Relaxed structures: TiBrCl

Films of TiBrCl with (100) faces were cut to different thicknesses. Each has the bulk's composition, and bare surfaces. Indices refer to the conventional cell of the ordered crystal (P4/nmm). On the cubic axes of the simpler crystal in which Cl and Br aren't told apart, (100) is of the type {110}. The in-plane lattice was held at the bulk's, and all atoms relaxed.

TiBrCl (P4/nmm), spin-polarized, relaxed in LDA (GPAW):
{"group": "P4/nmm", "origin": 2, "cell": {"a": 4.411, "c": 6.216}, "sites": [["Br", "2a", 0.25, 0.75, 0], ["Cl", "2b", 0.25, 0.75, 0.5], ["Ti", "2c", 0.25, 0.25, 0.7393]]}

The (100) surface of TiBrCl (P4/nmm), 4.4 Å film, spin-polarized, relaxed in LDA (GPAW):
6
Lattice="4.4107 0 0 0 6.2157 0 0 0 15.2054" pbc="T T F"
Br 2.205 0.053 6.225
Cl 2.205 3.266 6.517
Ti 0 4.632 6.896
Ti 2.205 1.583 8.309
Cl 0 2.95 8.688
Br 0 6.163 8.98

The (100) surface of TiBrCl (P4/nmm), 6.6 Å film, spin-polarized, relaxed in LDA (GPAW):
9
Lattice="4.4107 0 0 0 6.2157 0 0 0 17.4107" pbc="T T F"
Br 2.205 6.153 6.204
Cl 2.205 3.124 6.613
Ti 0 4.579 6.737
Br 0 0.071 8.705
Ti 2.205 1.658 8.705
Cl 0 3.124 8.705
Ti 0 4.579 10.674
Cl 2.205 3.124 10.798
Br 2.205 6.153 11.206

The (100) surface of TiBrCl (P4/nmm), 8.8 Å film, spin-polarized, relaxed in LDA (GPAW):
12
Lattice="4.4107 0 0 0 6.2157 0 0 0 19.6161" pbc="T T F"
Br 2.205 1.094 4.741
Ti 0 0.377 6.061
Cl 2.205 5.442 7.15
Br 0 2.492 7.398
Ti 2.205 3.577 8.675
Cl 0 4.658 9.648
Cl 2.205 1.558 9.968
Ti 0 2.639 10.941
Br 2.205 3.724 12.218
Cl 0 0.773 12.466
Ti 2.205 5.839 13.555
Br 0 5.122 14.875

The (100) surface of TiBrCl (P4/nmm), 11.0 Å film, spin-polarized, relaxed in LDA (GPAW):
15
Lattice="4.4107 0 0 0 6.2157 0 0 0 21.8215" pbc="T T F"
Br 2.205 5.8 5.787
Cl 2.205 2.873 6.63
Ti 0 4.486 6.646
Br 0 0.228 8.419
Ti 2.205 1.81 8.791
Cl 0 3.311 8.829
Br 2.205 0.075 10.911
Cl 2.205 3.182 10.911
Ti 0 4.725 10.911
Ti 2.205 1.81 13.03
Cl 0 3.311 12.993
Br 0 0.228 13.403
Cl 2.205 2.873 15.192
Ti 0 4.486 15.176
Br 2.205 5.8 16.035
